Relaxed surfaces of Ta2W3Mo4 (P-3m1)

Miller indices refer to the conventional cell with roughly a = 4.5 Å, c = 8.3 Å. A slab's termination, or an adsorbate's site, needn't be the most stable one. Unless it was free, the lattice is the bulk crystal's, which may come from another functional.

A (0001) slab (8 Mo, 4 Ta and 6 W atoms), relaxed in r2SCAN with the first 8 atoms held:
18
Lattice="4.4922 0 0 -2.2461 3.8903 0 0 0 30.5679" pbc="T T F"
Mo 0 0 12.097
W 2.246 1.297 12.948
W 0 2.594 13.95
Mo 0 0 14.802
Ta 2.246 1.297 15.766
Mo 0 2.594 16.678
W 0 0 17.608
Mo 2.246 1.297 18.537
Ta 2.246 1.297 7.634
Mo 0 2.594 8.451
W 0 0 9.225
Mo 2.246 1.297 10.213
Ta 0 2.594 11.12
Ta 0 2.594 19.462
Mo 0 0 20.426
W 2.246 1.297 21.338
W 0 2.594 22.158
Mo 0 0 22.897

A (10-12) slab (16 Mo, 8 Ta and 12 W atoms), relaxed in r2SCAN with the first 14 atoms held:
36
Lattice="4.4922 0 0 0 11.3885 0 0 0 25.9755" pbc="T T F"
W 0 6.073 10.927
Mo 2.246 4.508 11.239
Ta 0 2.956 11.563
Mo 2.246 1.366 11.851
W 0 11.247 12.216
W 2.246 9.629 12.478
Mo 0 8.122 12.844
Ta 2.246 6.531 13.132
Mo 0 4.98 13.456
W 2.246 3.415 13.768
Mo 0 1.85 14.079
Ta 2.246 0.298 14.404
Mo 0 10.097 14.691
W 2.246 8.589 15.057
Ta 2.246 0.407 7.66
Mo 0 10.266 7.879
W 2.246 8.741 8.265
Mo 0 7.187 8.469
Ta 2.246 5.602 8.762
Mo 0 4.005 9.077
W 2.246 2.527 9.427
W 0 0.898 9.568
Mo 2.246 10.783 10.019
Ta 0 9.195 10.301
Mo 2.246 7.624 10.627
W 0 6.988 15.325
Mo 2.246 5.456 15.671
Ta 0 3.863 15.951
Mo 2.246 2.289 16.343
W 0 0.756 16.554
Mo 2.246 10.582 16.869
Ta 0 9.042 17.221
Mo 2.246 7.39 17.474
W 0 5.93 17.76
W 2.246 4.347 17.995
Mo 0 2.911 18.317

A (21-33) slab (32 Mo, 16 Ta and 24 W atoms), relaxed in r2SCAN:
72
Lattice="9.452 0 0 -1.0675 11.8371 0 0 0 24.0294" pbc="T T F"
Mo 8.134 3.267 7.613
Mo 3.785 4.557 7.62
Ta -0.514 5.812 7.596
Ta 4.604 7.129 7.601
Mo 0.37 8.5 7.639
Mo 5.429 9.818 7.608
W 7.304 0.582 7.722
W 2.985 1.892 7.703
W 1.048 11.147 7.661
Ta 7.867 10.074 8.722
Ta 3.566 11.394 8.729
Mo 0.321 0.872 8.776
Mo 5.44 2.189 8.759
W 1.087 3.492 8.762
W 6.254 4.82 8.773
W 1.979 6.123 8.795
Mo 7.074 7.423 8.763
Mo 2.695 8.752 8.752
W 0.024 7.696 10.03
W 5.191 9.012 10.032
Mo 2.738 1.12 10.067
Ta 7.878 2.45 10.062
Ta 3.577 3.757 10.071
Mo 8.734 5.072 10.08
Mo 4.373 6.394 10.064
W 0.893 10.337 10.077
Mo 6.009 11.632 10.071
W 0.029 0.009 11.336
W 5.185 1.325 11.349
Mo 1.647 5.276 11.347
Ta 6.808 6.598 11.337
Ta 2.495 7.917 11.35
Mo 3.302 10.532 11.341
W 0.899 2.643 11.365
Mo 6.006 3.956 11.358
Mo 7.652 9.223 11.353
Ta 2.489 0.207 12.693
Mo 7.65 1.529 12.682
Mo 3.29 2.85 12.672
W 8.398 4.162 12.664
W 4.112 5.48 12.68
W -0.184 6.796 12.694
Mo 4.928 8.11 12.688
Mo 0.578 9.419 12.676
Ta 5.734 10.726 12.68
Mo 0.563 1.733 13.95
Mo 4.924 0.411 13.965
Ta 5.719 3.048 13.958
Ta 1.418 4.355 13.967
Mo 6.559 5.685 13.962
Mo 2.22 7.01 13.958
W 7.336 8.306 13.952
W 3.038 9.63 13.998
W 8.206 10.946 13.999
W 7.318 0.682 15.235
W 3.042 1.985 15.257
W 8.21 3.314 15.267
Mo 3.856 4.616 15.271
Mo -0.477 5.933 15.254
Ta 4.663 7.248 15.3
Ta 0.362 8.568 15.308
Mo 5.534 9.891 15.278
Mo 1.155 11.219 15.267
W 6.312 4.913 16.327
W 1.993 6.223 16.307
Ta 0.358 0.994 16.434
Mo 5.511 2.248 16.409
Mo 1.163 3.538 16.417
W 7.181 7.496 16.368
Mo 2.8 8.824 16.422
Mo 7.86 10.142 16.391
Ta 3.625 11.513 16.428

A (01-16) slab (32 Mo, 16 Ta and 24 W atoms), relaxed in r2SCAN:
72
Lattice="4.4922 0 0 0 24.7792 0 0 0 24.113" pbc="T T F"
Ta 2.246 8.176 7.643
Mo 2.246 10.949 7.624
Mo 2.246 16.489 7.639
Ta 2.246 19.161 7.62
Mo 2.246 21.985 7.623
W 2.246 2.731 7.669
Mo 2.246 5.398 7.688
W 2.246 24.747 7.723
W 2.246 13.685 7.766
Mo 0 0.934 8.766
W 0 3.66 8.826
W 0 6.415 8.78
Mo 0 9.143 8.844
Ta 0 11.906 8.763
Mo 0 14.671 8.796
W 0 17.43 8.815
Mo 0 20.159 8.78
Ta 0 22.934 8.752
Ta 2.246 1.873 10.121
Mo 2.246 4.637 10.093
W 2.246 7.349 10.142
W 2.246 10.121 10.057
Mo 2.246 12.852 10.128
Ta 2.246 15.636 10.097
Mo 2.246 18.384 10.106
W 2.246 21.132 10.052
Mo 2.246 23.882 10.086
W 0 0.007 11.37
Mo 0 2.765 11.399
Ta 0 5.511 11.415
Mo 0 8.273 11.366
W 0 11.005 11.425
W 0 13.781 11.361
Mo 0 16.516 11.414
Ta 0 19.284 11.381
Mo 0 22.025 11.37
Mo 2.246 0.9 12.714
W 2.246 3.658 12.743
Mo 2.246 6.419 12.743
Ta 2.246 9.16 12.732
Mo 2.246 11.928 12.699
W 2.246 17.439 12.688
Mo 2.246 20.171 12.747
Ta 2.246 22.933 12.698
W 2.246 14.663 12.752
Ta 0 1.791 13.992
Mo 0 4.562 14.027
Mo 0 10.06 14.007
Ta 0 12.808 14.016
Mo 0 15.592 13.985
W 0 21.095 13.971
Mo 0 23.807 14.02
W 0 7.312 14.061
W 0 18.323 14.055
W 2.246 0.004 15.287
Mo 2.246 2.731 15.347
Mo 2.246 8.285 15.333
W 2.246 11.014 15.298
Mo 2.246 13.772 15.317
Mo 2.246 19.301 15.269
W 2.246 22.029 15.333
Ta 2.246 5.51 15.361
Ta 2.246 16.538 15.35
W 0 14.759 16.347
W 0 0.933 16.444
W 0 3.697 16.39
Mo 0 23.046 16.425
Mo 0 6.459 16.49
Ta 0 9.282 16.493
Mo 0 11.955 16.474
Mo 0 17.495 16.489
Ta 0 20.268 16.47

A (11-21) slab (40 Mo, 20 Ta and 30 W atoms), relaxed in r2SCAN:
90
Lattice="9.452 0 0 3.0471 14.1821 0 0 0 25.7419" pbc="T T F"
W 0.161 0.1 7.728
Mo 9.277 2.726 7.861
Mo 6.032 9.944 7.873
Ta 5.744 12.53 8.036
Ta 9.015 5.421 8.077
Mo 2.483 1.087 8.282
Mo 8.79 8.23 8.319
W 2.129 3.779 8.534
W 8.343 10.904 8.522
W 1.987 6.531 8.777
W 8.222 13.636 8.771
Mo 4.88 2.157 8.943
Mo 11.082 9.223 8.91
Ta 4.639 4.898 9.114
Ta 10.877 12.013 9.056
Mo 7.562 0.575 9.348
Mo 4.32 7.634 9.37
W 7.301 3.295 9.604
W 4.117 10.401 9.616
Mo 7.054 6 9.836
Mo 3.859 13.134 9.869
Ta 6.778 8.754 10.058
Ta 0.552 1.695 10.15
Mo 9.781 4.429 10.377
Mo 6.574 11.524 10.392
W 3.235 0.035 10.599
W 9.476 7.134 10.568
W 9.28 9.903 10.826
W 3.045 2.803 10.852
Mo 2.729 5.499 11.061
Mo 8.983 12.604 11.056
Ta 5.712 1.172 11.303
Ta 2.498 8.258 11.289
Mo 5.42 3.892 11.535
Mo 11.678 10.99 11.51
W 5.174 6.612 11.745
W 11.424 13.707 11.786
Mo 8.126 2.259 12.044
Mo 4.928 9.344 12.012
Ta 7.852 4.987 12.251
Ta 4.655 12.067 12.294
Mo 1.397 0.629 12.536
Mo 7.639 7.727 12.502
W 7.33 10.424 12.723
W 1.088 3.337 12.762
W 10.344 6.095 12.98
W 7.149 13.19 13.019
Mo 3.792 1.705 13.24
Mo 10.035 8.802 13.206
Ta 9.824 11.547 13.448
Ta 3.579 4.445 13.491
Mo 6.503 0.088 13.729
Mo 3.306 7.172 13.697
W 6.258 2.82 13.997
W 3.054 9.907 13.956
Mo 6.012 5.539 14.207
Mo 2.801 12.624 14.232
Ta 5.72 8.259 14.439
Ta 8.934 1.174 14.453
Mo 8.703 3.933 14.681
Mo 5.496 11.01 14.686
W 8.386 6.628 14.89
W 5.199 13.711 14.916
W 8.196 9.396 15.143
W 1.955 2.297 15.174
Mo 7.905 12.09 15.349
Mo 1.651 5.003 15.365
Ta 10.879 7.737 15.592
Ta 4.653 0.677 15.684
Mo 4.377 3.431 15.906
Mo 10.619 10.479 15.873
W 4.131 6.136 16.138
W 10.361 13.213 16.126
Mo 7.112 1.797 16.372
Mo 3.87 8.856 16.393
Ta 6.793 4.533 16.628
Ta 3.602 11.6 16.686
Mo 0.35 0.209 16.832
Mo 6.552 7.275 16.799
W 9.444 2.9 16.965
W 6.257 9.977 16.971
W 9.302 5.653 17.208
W 6.136 12.71 17.22
Mo 2.641 1.201 17.423
Mo 8.949 8.344 17.46
Ta 2.416 4.01 17.665
Ta 8.735 11.084 17.706
Mo 2.154 6.706 17.881
Mo 8.447 13.669 17.869
W 11.27 9.332 18.014
